Relaxed surfaces of Ge3N4 (P63/m)

Miller indices refer to the conventional cell with roughly a = 8.1 Å, c = 3.1 Å. A slab's termination, or an adsorbate's site, needn't be the most stable one. Unless it was free, the lattice is the bulk crystal's, which may come from another functional.

A (10-10) slab (24 Ge and 32 N atoms), relaxed in r2SCAN with the first 16 atoms held:
56
Lattice="6.1602 0 0 0 8.0435 0 0 0 27.3886" pbc="T T F"
Ge 0.77 0.256 12.279
Ge 3.85 0.256 12.279
N 2.31 1.107 12.806
N 5.39 1.107 12.806
N 2.31 4.022 12.787
N 5.39 4.022 12.787
N 0.77 6.602 12.999
N 3.85 6.602 12.999
Ge 2.31 5.72 13.473
Ge 5.39 5.72 13.473
Ge 2.31 2.579 13.916
Ge 5.39 2.579 13.916
N 0.77 2.548 14.916
N 3.85 2.548 14.916
N 2.31 5.495 15.303
N 5.39 5.495 15.303
Ge 2.396 7.721 7.336
Ge 5.304 7.721 7.336
N 0.77 6.879 7.84
N 3.85 6.717 7.986
N 2.323 1.302 8.321
N 5.377 1.302 8.321
Ge 0.77 1.423 9.322
Ge 3.85 1.446 9.354
Ge 0.77 6.38 9.705
Ge 3.85 6.353 9.795
N 2.29 5.458 10.193
N 5.41 5.458 10.193
N 0.77 2.917 10.4
N 3.85 2.941 10.414
N 3.85 0.003 10.501
N 0.77 8.034 10.479
Ge 2.302 3.777 10.957
Ge 5.399 3.777 10.957
Ge 3.85 5.396 16.282
Ge 0.77 5.5 16.338
Ge 0.77 2.331 16.747
Ge 3.85 2.292 16.733
N 2.306 1.522 17.397
N 5.395 1.522 17.397
N 0.77 4.033 17.395
N 3.85 3.981 17.378
N 3.85 6.696 17.559
N 0.77 6.856 17.738
Ge 2.386 6.748 18.677
Ge 5.314 6.748 18.677
Ge 0.77 4.213 19.227
Ge 3.85 4.282 19.197
Ge 2.395 1.619 19.299
Ge 5.305 1.619 19.299
N 2.297 5.154 19.672
N 5.403 5.154 19.672
N 0.77 2.385 19.829
N 3.85 2.602 19.849
N 3.085 8.019 19.89
N 4.615 8.019 19.89
